Relaxed structures: amorphous Cu55Au25La20

A learned potential made each cell by melting and quenching, and DFT then relaxed it at 0 K.

A cell of the glass, with its volume free (25 Au, 55 Cu and 20 La atoms), relaxed in r2SCAN:
100
Lattice="12.2487 0 0 0 12.2487 0 0 0 12.2487" pbc="T T T"
Au 1.92 6.011 0.022
Au 6.028 4.835 0.426
Au 1.763 0.896 0.529
La 7.799 0.275 0.689
La 9.022 4.146 0.741
La 4.823 7.486 0.87
Cu 8.036 9.244 1.059
La 2.92 10.566 1.326
Cu 12.118 5.75 1.559
Cu 5.037 0.436 1.759
Au 10.242 1.575 1.894
Cu 6.146 2.669 1.931
Cu 8.867 7.074 2.116
Au 1.478 7.995 2.212
La 11.465 10.693 2.237
La 0.503 3.092 2.353
Cu 2.486 5.558 2.53
Cu 6.415 10.643 2.495
Au 3.407 2.226 2.688
Cu 4.659 4.571 2.748
Cu 6.794 5.795 2.687
Cu 11.117 7.622 2.794
Cu 6.954 8.281 3.182
Cu 10.358 5.348 3.269
Au 1.232 0.332 3.53
Cu 6.643 0.714 3.578
Au 4.611 9.288 3.744
Au 9.299 9.166 3.827
Au 9.098 12.017 3.763
Cu 0.449 5.987 3.9
Cu 1.951 10.046 4.091
La 8.312 3.245 4.343
Cu 10.988 1.594 4.414
Cu 5.416 2.724 4.377
Cu 8.34 6.507 4.411
Cu 5.781 5.266 4.843
La 3.943 12.139 4.832
Cu 11.9 3.961 4.916
Au 0.002 8.555 4.871
La 2.872 7.469 5.21
La 2.921 3.944 5.311
Cu 6.195 7.551 5.376
Cu 0.824 1.923 5.708
Cu 10.109 5.224 5.687
La 7.264 10.547 5.692
La 11.881 11.473 6.018
Cu 9.098 0.906 6.097
Cu 6.585 1.381 6.085
Cu 0.323 6.204 6.324
Cu 7.742 5.442 6.527
Cu 10.715 2.73 6.645
Cu 5.95 3.798 6.712
La 9.883 7.931 6.671
Cu 2.405 10.145 6.806
Cu 4.392 1.992 6.972
Au 4.821 9.266 7.078
Cu 0.416 3.986 7.236
Cu 4.849 6.118 7.212
Cu 8.301 2.953 7.397
Cu 0.648 8.667 7.439
Au 2.416 0.466 7.46
Cu 2.461 5.467 7.687
Cu 5.291 12.038 7.666
Au 7.027 7.663 7.828
Au 9.487 10.903 7.852
Cu 7.636 0.42 8.04
Cu 9.778 4.938 7.988
Cu 0.223 1.461 8.204
Cu 2.818 7.852 8.24
Cu 10.068 1.157 8.332
Cu 4.196 3.95 8.537
Cu 6.215 2.269 8.619
Cu 0.661 11.075 8.79
Cu 11.203 3.314 9.163
Au 1.763 3.281 9.324
La 0.262 6.231 9.311
Au 11.103 9.134 9.298
Cu 4.065 1.585 9.408
Cu 9.309 7.061 9.437
La 6.83 5.114 9.54
Cu 4.919 7.728 9.46
La 3.609 10.65 9.602
Cu 6.182 0.113 10.028
Cu 3.409 5.88 9.951
Au 8.751 2.614 10.076
La 7.633 9.486 10.101
Cu 8.74 12.242 10.101
Cu 1.906 0.727 10.177
Cu 9.877 4.998 10.408
Au 2.594 8.271 10.949
La 11.422 1.05 11.148
Au 6.209 2.408 11.288
Au 0.643 10.46 11.39
Cu 4.301 0.535 11.668
Au 12.018 4.182 11.662
Au 9.952 10.622 11.769
La 3.382 3.395 11.922
Au 8.048 6.915 11.889
La 11.061 7.814 12.094
Au 5.637 10.478 12.163

A cell of the glass, with its volume free (25 Au, 55 Cu and 20 La atoms), relaxed in r2SCAN:
100
Lattice="12.2286 0 0 0 12.2286 0 0 0 12.2286" pbc="T T T"
Cu 1.621 0.295 0.451
Cu 3.616 5.005 0.698
La 7.015 5.783 0.863
La 10.997 6.089 0.933
Cu 0.896 4.118 0.973
La 4.461 11.071 0.975
La 8.508 10.933 1.183
Cu 5.183 3.377 1.355
Cu 8.587 2.972 1.457
Cu 4.213 7.237 1.453
Au 1.502 9.982 1.508
Cu 3.399 1.729 1.662
Cu 2.034 6.265 1.913
Cu 11.114 9.511 1.988
Au 6.565 1.284 2.119
Cu 0.998 2.029 2.14
Au 11.433 0.058 2.205
Au 6.182 8.67 2.233
Au 8.94 7.898 2.283
Cu 11.076 3.044 2.488
Cu 2.658 3.95 2.769
Cu 2.094 12.114 2.807
Cu 4.76 5.339 3.038
Cu 9.338 4.572 3.133
Au 0.549 7.881 3.223
Cu 6.921 3.578 3.31
Au 0.223 4.994 3.492
Cu 4.436 0.4 3.576
Au 6.532 11.103 3.619
Cu 4.625 2.823 3.685
La 3.457 8.929 3.837
Au 7.273 6.09 3.908
La 9.162 1.272 4.071
Au 9.272 10.163 4.109
Cu 2.378 1.876 4.166
Cu 2.692 6.067 4.268
Cu 12.203 1.703 4.479
La 0.014 10.611 4.568
La 10.344 7.003 4.942
Cu 6.303 1.359 4.974
Cu 2.824 11.679 5.04
Cu 10.825 3.73 5.083
Cu 8.433 4.092 5.306
La 6.76 8.623 5.481
Cu 4.046 1.527 5.823
Cu 1.323 7.607 5.775
Cu 5.064 11.313 5.763
Cu 7.631 11.631 5.97
La 5.422 4.36 6.075
La 1.451 4.222 6.236
Au 3.908 7.186 6.435
Cu 2.346 9.887 6.598
Cu 10.897 1.852 6.726
Cu 9.252 9.826 6.692
Au 8.052 2.084 6.833
Au 7.833 6.106 6.826
Cu 10.883 11.642 6.996
La 1.377 0.613 7.217
Au 11.843 9.145 7.208
Cu 12.068 6.59 7.486
Cu 4.637 9.638 7.611
Cu 9.745 7.504 7.851
Cu 7.112 10.144 7.973
Au 3.543 2.686 8.08
Cu 8.769 12.095 8.057
La 5.671 0.406 8.222
La 10.001 4.487 8.319
Au 6.894 3.721 8.846
Au 3.718 5.372 8.776
Cu 2.809 10.917 8.828
Au 0.111 2.657 9.018
Cu 0.97 5.133 9.04
La 2.122 7.998 8.973
Cu 0.329 10.685 9.133
Cu 10.942 0.448 9.218
La 6.267 7.296 9.183
Cu 8.887 1.95 9.341
La 9.721 9.663 9.585
Cu 11.613 6.902 9.969
Cu 4.339 9.74 10.215
Cu 1.005 0.441 10.317
Au 9.113 6.692 10.522
Cu 8.925 12.162 10.634
Au 3.726 0.318 10.678
Au 6.756 10.622 10.693
Cu 11.836 4.463 10.92
La 2.511 3.036 11.039
Au 5.34 4.438 10.969
Cu 4.041 6.652 11.142
Cu 1.904 10.535 11.109
Au 8.956 3.977 11.245
La 6.655 1.731 11.418
Au 1.472 6.189 11.551
Cu 0.314 8.623 11.627
Au 11.42 11.018 11.716
Cu 7.77 8.439 11.931
Cu 5.414 8.455 11.927
La 10.964 1.853 11.954
Cu 2.831 8.501 12.062
Cu 10.161 8.62 12.205

A cell of the glass, with its volume free (25 Au, 55 Cu and 20 La atoms), relaxed in r2SCAN:
100
Lattice="12.2443 0 0 0 12.2443 0 0 0 12.2443" pbc="T T T"
Cu 1.132 3.411 0.041
Cu 0.231 5.833 0.108
La 7.325 8.305 0.104
La 10.942 8.843 0.08
Au 6.851 1.355 0.192
Cu 11.684 0.906 0.337
La 6.346 4.479 0.439
Cu 8.653 10.979 0.539
Cu 3.944 0.573 0.639
Cu 1.356 8.938 0.964
La 10.464 3.786 1.144
Cu 2.345 6.683 1.106
Cu 1.035 11.341 1.128
Cu 9.278 0.904 1.411
Cu 3.336 4.359 1.402
Cu 10.841 11.322 1.762
Cu 4.977 2.346 1.862
Au 4.901 8.704 1.914
Cu 0.988 4.779 2.242
Cu 0.084 7.091 2.244
La 6.343 11.598 2.47
La 2.053 1.874 2.551
Au 8.813 9.551 2.706
Au 3.203 11.324 2.695
Au 7.64 2.342 2.761
Au 8.287 5.119 2.841
Cu 9.889 7.216 2.843
Au 11.281 1.369 3.006
Cu 11.532 9.314 3.04
Au 4.025 6.215 3.057
Cu 0.619 11.453 3.54
Cu 11.272 5.385 3.684
La 2.161 8.659 3.701
La 6.823 7.488 4.016
Cu 0.131 3.359 4.246
La 5.468 3.92 4.315
Au 4.629 1.105 4.407
Au 4.796 9.836 4.682
Cu 11.436 7.551 4.779
La 10.016 11.492 4.756
Cu 7.239 0.939 4.943
Cu 9.298 6.093 5.064
Cu 7.384 10.203 5.082
La 9.549 3.016 5.204
La 1.858 5.511 5.247
Cu 9.273 8.638 5.398
Cu 0.093 1.137 5.497
Au 2.412 2.514 5.64
Au 0.2 9.944 5.648
Cu 4.131 7.405 5.701
Cu 11.346 5.441 6.199
La 2.725 11.702 6.173
Au 7.364 4.907 6.432
Au 5.919 11.793 6.598
Cu 0.111 3.358 6.772
Cu 2.245 8.743 6.802
Cu 4.779 5.277 6.987
Cu 0.204 7.48 7.001
Au 6.392 7.576 7.033
Au 8.724 0.666 7.196
Cu 9.753 7.022 7.229
Cu 4.627 9.475 7.288
Cu 10.797 9.288 7.432
Cu 11.165 0.024 7.549
Cu 9.694 4.53 7.717
La 4.761 2.293 7.826
Cu 1.039 1.399 7.866
Au 2.324 4.219 8.041
Cu 7.89 2.894 8.117
La 7.988 9.978 8.134
Cu 0.681 10.837 8.155
Cu 10.77 2.338 8.374
La 3.305 6.989 8.803
Cu 6.771 0.599 8.933
Cu 2.781 10 8.888
Cu 4.844 11.324 8.974
Cu 0.527 8.561 9.137
La 7.302 5.872 9.308
Cu 2.657 0.231 9.449
La 11.879 5.381 9.438
Cu 10.893 10.501 9.513
Au 9.842 8.022 9.606
Au 5.648 8.741 9.704
Cu 0.075 0.405 9.857
Cu 1.829 2.6 9.971
Au 4.603 4.368 10.04
Cu 6.685 2.727 10.223
Au 9.29 3.65 10.309
La 9.285 0.656 10.511
Cu 4.87 0.925 10.654
Cu 11.694 2.549 10.748
Au 0.967 10.459 10.906
Au 6.738 11.082 11.026
Cu 1.533 7.604 11.171
Cu 2.429 5.149 11.262
Cu 1.744 0.883 11.72
Cu 3.531 2.73 11.84
Au 9.416 6.131 11.754
Au 4.452 6.917 11.756
La 3.814 10.185 11.777

A cell of the glass, with its volume free (25 Au, 55 Cu and 20 La atoms), relaxed in r2SCAN:
100
Lattice="12.2463 0 0 0 12.2463 0 0 0 12.2463" pbc="T T T"
Au 5.79 7.036 0.103
Cu 10.799 6.812 0.486
Au 9.724 10.899 0.646
Cu 8.911 3.291 0.749
Au 1.784 3.465 0.657
La 3.865 9.173 0.724
Au 6.815 10.918 0.828
Cu 0.837 6.102 1.01
Cu 4.431 12.032 1.053
Cu 4.36 2.219 1.527
Au 1.744 12.115 1.644
Cu 10.778 4.706 1.777
Cu 9.505 8.395 1.847
La 0.001 9.55 1.812
Cu 6.91 8.617 2.026
Au 8.417 1.074 2.095
La 4.039 5.154 2.108
La 11.524 1.613 2.262
La 8.018 5.938 2.264
Cu 6.643 3.081 2.436
Cu 5.972 0.732 2.757
Cu 0.82 4.419 2.882
Cu 11.594 6.715 2.942
Au 2.051 7.539 2.963
Cu 2.231 2.385 3.114
Au 5.32 10.535 3.244
Cu 3.562 0.358 3.336
Cu 9.218 3.276 3.288
Au 4.954 7.737 3.472
La 8.576 10.635 3.561
Cu 4.662 2.461 3.974
Cu 1.193 0.299 4.149
Cu 11.052 4.645 4.212
Au 9.618 7.747 4.41
Au 6.007 4.796 4.481
Cu 0.049 8.275 4.749
Au 11.665 10.802 4.711
Au 3.036 4.216 4.849
Cu 1.026 5.934 4.816
La 2.718 9.988 4.848
Au 10.113 0.872 4.878
Cu 8.729 5.106 4.95
Cu 5.149 0.25 5.114
La 7.356 2.152 5.413
Cu 3.78 6.686 5.513
Cu 2.889 0.667 5.839
Cu 10.006 3.273 5.916
Au 6.608 10.501 5.888
La 0.638 2.731 5.986
La 6.938 7.406 5.954
Cu 4.326 2.483 6.494
Cu 1.766 7.684 6.509
La 11.008 6.29 6.795
Cu 4.914 4.898 6.902
Cu 0.083 9.455 6.908
Cu 2.233 5.36 7.007
Au 4.514 8.923 7.084
La 9.401 10.666 7.215
Au 0.782 11.974 7.304
Cu 10.614 1.194 7.406
Au 8.067 4.633 7.376
Cu 2.516 1.726 8.026
La 5.323 12.043 8.113
Cu 3.704 6.777 8.223
Au 8.113 1.313 8.269
Cu 10.305 3.416 8.347
Au 8.821 7.802 8.404
Au 5.961 2.971 8.54
Cu 6.703 9.288 8.595
Cu 3.501 3.948 8.683
Au 0.566 4.387 8.695
Cu 0.989 6.982 8.698
Cu 11.336 8.553 8.919
La 2.341 9.631 8.945
Cu 0.101 1.761 9.066
Cu 9.464 5.51 9.391
La 6.277 5.822 9.579
Cu 1.984 0.306 9.845
Cu 10.049 1.457 9.861
Cu 4.129 1.759 9.871
Cu 4.822 8.294 10.01
Au 8.307 11.31 10.049
Cu 8.42 3.437 10.223
La 11.489 11.166 10.209
Cu 1.964 2.811 10.332
Cu 11.372 6.602 10.366
Cu 5.931 10.328 10.698
La 2.585 5.922 10.836
Cu 3.99 11.656 10.873
La 11.352 3.796 11.292
Au 0.68 8.401 11.285
La 8.501 8.536 11.323
Cu 4.16 3.473 11.545
La 6.722 1.334 11.585
Cu 0.469 1.088 11.705
Cu 8.925 5.469 11.732
Cu 1.714 10.91 11.671
Cu 2.962 1.263 12
Cu 9.935 1.085 12.149
Au 6.53 4.269 12.24

A cell of the glass, with its volume free (25 Au, 55 Cu and 20 La atoms), relaxed in r2SCAN:
100
Lattice="12.2479 0 0 0 12.2479 0 0 0 12.2479" pbc="T T T"
Cu 11.032 4.012 0.095
Au 8.227 4.926 0.116
Cu 10.251 6.563 0.063
Cu 2.812 6.342 0.294
La 4.295 9.408 0.42
Cu 5.009 1.168 0.465
Cu 1.69 4.029 0.575
Cu 11.128 8.831 0.693
La 4.988 4.212 0.828
La 7.623 7.876 0.799
Cu 2.971 12.025 0.829
Cu 0.4 2.031 0.998
Cu 9.11 2.625 0.959
Cu 1.124 10.189 1.029
La 10.39 12.158 1.342
Au 7.248 10.936 1.351
Cu 7.162 1.344 1.694
La 0.148 6.099 1.846
Au 2.926 2.218 2.057
Au 4.937 6.962 2.195
Cu 2.359 8.042 2.164
Cu 5.043 11.769 2.2
Cu 1.112 0.017 2.361
Cu 10.97 3.218 2.396
Cu 9.967 7.481 2.374
Cu 2.902 5.304 2.745
Cu 2.852 10.455 2.85
Cu 1.03 3.567 2.954
Cu 6.107 9.241 3.123
Au 9.054 9.727 3.133
La 8.391 5.037 3.328
Au 5.521 2.359 3.487
Au 8.921 2.063 3.593
Cu 3.61 0.539 3.781
La 12.167 9.432 3.79
Cu 5.164 4.93 3.936
La 7.19 11.942 4.403
La 11.786 1.281 4.549
Cu 11.687 4.459 4.5
Au 1.249 6.367 4.617
Au 10.525 6.86 4.795
Au 4.607 10.509 4.832
La 3.937 7.593 4.942
Au 1.82 11.583 5.039
La 2.848 3.311 5.305
Au 10.045 11.055 5.505
Cu 9.833 3.526 5.695
La 7.945 8.553 5.779
Au 6.46 6.015 5.91
Au 4.668 0.925 6.144
Cu 9.235 1.189 6.249
La 6.879 3.09 6.213
Cu 8.982 5.646 6.573
Au 1.419 8.542 6.577
Cu 11.03 8.813 6.621
Au 12.221 3.098 6.834
Cu 0.104 10.974 6.88
Cu 1.423 0.937 7.226
Cu 4.515 5.318 7.379
La 12.048 6.021 7.435
Cu 7.306 0.461 7.512
Cu 11.244 0.787 7.7
La 3.191 10.819 7.671
Au 5.337 7.888 7.897
Cu 4.41 2.819 8.03
Cu 9.672 3.798 8.124
Au 6.547 10.414 8.054
Cu 9.731 7.462 8.183
Au 2.243 4.338 8.258
La 9.707 10.537 8.613
Cu 5.146 0.582 8.676
Cu 9.156 1.51 8.687
Cu 0.251 9.32 8.777
Cu 2.76 1.344 9.222
Au 6.925 2.739 9.245
La 7.448 5.787 9.234
Cu 0.612 11.884 9.256
La 2.766 7.195 9.462
Cu 4.872 4.547 9.67
Cu 4.77 9.781 9.849
La 0.17 2.732 10.007
Au 10.481 5.311 10.07
Cu 6.995 8.768 10.089
Cu 11.626 7.697 10.391
Cu 4.696 2.269 10.534
Cu 9.234 7.871 10.453
Au 10.56 0.4 10.597
Au 2.166 10.17 10.585
Cu 9.24 2.948 10.693
La 7.087 0.004 10.841
Cu 2.811 4.236 10.796
Cu 3.962 12.073 10.755
Cu 11.833 10.207 11.05
Cu 0.695 5.668 11.156
Au 5.235 6.768 11.195
Au 9.182 10.139 11.63
Cu 2.618 1.829 11.696
Cu 0.809 0.034 11.816
Cu 7.007 2.664 11.869
Cu 1.141 8.126 12.029

A cell of the glass, with its volume free (25 Au, 55 Cu and 20 La atoms), relaxed in r2SCAN:
100
Lattice="12.2586 0 0 0 12.2586 0 0 0 12.2586" pbc="T T T"
Au 5.524 8.653 0.239
Cu 10.421 3.605 0.482
Au 11.202 9.123 0.466
La 5.098 3.393 0.695
Cu 12.13 11.954 0.846
Cu 6.569 0.472 1.039
La 1.453 2.192 1.145
Cu 3.785 6.071 1.153
La 12.135 6.11 1.239
Cu 8.306 2.248 1.336
Cu 6.331 6.064 1.446
Cu 3.218 9.349 1.49
Au 8.956 5.589 1.576
Cu 2.056 11.53 1.81
Au 4.147 0.688 1.991
Cu 5.384 10.596 2.03
La 9.416 11.379 1.977
Cu 10.824 1.731 2.055
Au 7.477 9.153 2.619
Cu 7.201 4.017 2.747
Au 2.342 4.567 2.84
Au 9.999 8.104 2.766
Cu 9.705 3.573 2.949
Au 2.219 7.357 2.924
Au 4.99 7.853 2.88
Cu 6.238 1.913 3.231
Cu 12.105 3.711 3.151
Cu 0.103 0.423 3.256
Cu 4.905 5.053 3.258
La 0.409 9.67 3.324
Cu 6.963 11.93 3.422
Cu 8.623 1.522 3.641
Cu 3.401 10.6 3.664
Cu 3.939 2.62 3.773
Au 10.544 5.723 4.077
Cu 2.309 0.554 4.175
La 7.443 6.409 4.386
Cu 4.723 0.319 4.536
Cu 1.633 2.901 4.674
Cu 8.344 3.576 4.947
Cu 4.013 6.654 4.919
Cu 5.852 3.648 5.032
La 5.936 9.879 5.117
Au 9.103 11.645 5.119
Cu 2.655 8.674 5.19
Cu 3.596 4.341 5.495
La 10.959 2.277 5.559
La 0.786 6.055 5.59
Au 12.036 11.691 5.62
La 9.742 8.585 5.884
Cu 3.703 1.93 6.238
Cu 9.624 5.189 6.393
La 6.903 1.144 6.469
Cu 1.323 1.384 6.525
Cu 5.549 5.722 6.638
Au 0.349 9.062 6.588
Cu 4.388 8.103 6.824
La 2.877 11.118 6.758
Cu 7.278 4.068 6.985
Cu 1.816 3.677 7.074
Cu 3.221 6.005 7.243
Au 6.954 8.132 7.289
Cu 8.253 10.89 7.49
Cu 10.712 10.721 7.636
Cu 9.528 3.391 7.989
Cu 2.238 8.128 8.013
Cu 11.253 5.117 8.163
Cu 5.949 10.668 8.19
Au 9.786 0.863 8.302
Cu 0.303 12.185 8.304
Cu 2.534 1.026 8.603
Cu 4.979 0.645 8.773
La 4.472 3.802 8.799
Cu 5.072 6.926 8.798
Cu 4.071 9.408 8.901
Au 1.43 5.591 8.972
La 8.116 5.816 9.005
Au 8.913 8.965 9.114
Au 7.296 2.585 9.187
Cu 1.671 10.279 9.381
La 11.767 8.006 9.495
Cu 7.378 12.165 9.454
La 0.209 2.776 9.579
Cu 6.273 8.847 9.965
Cu 9.624 2.785 10.422
La 10.517 11.22 10.535
Cu 1.115 0.136 10.738
Au 10.586 5.374 10.786
Au 3.282 1.878 10.879
Cu 5.958 1.357 10.98
La 3.036 7.606 10.96
Au 5.693 6.043 11.146
La 4.214 11.27 11.351
Cu 8.341 1.013 11.522
Au 2.408 4.613 11.532
Au 7.812 4.165 11.724
Au 7.476 10.774 11.707
Cu 10.887 1.4 11.937
La 8.51 7.856 12.029
Au 1.369 10.046 11.982
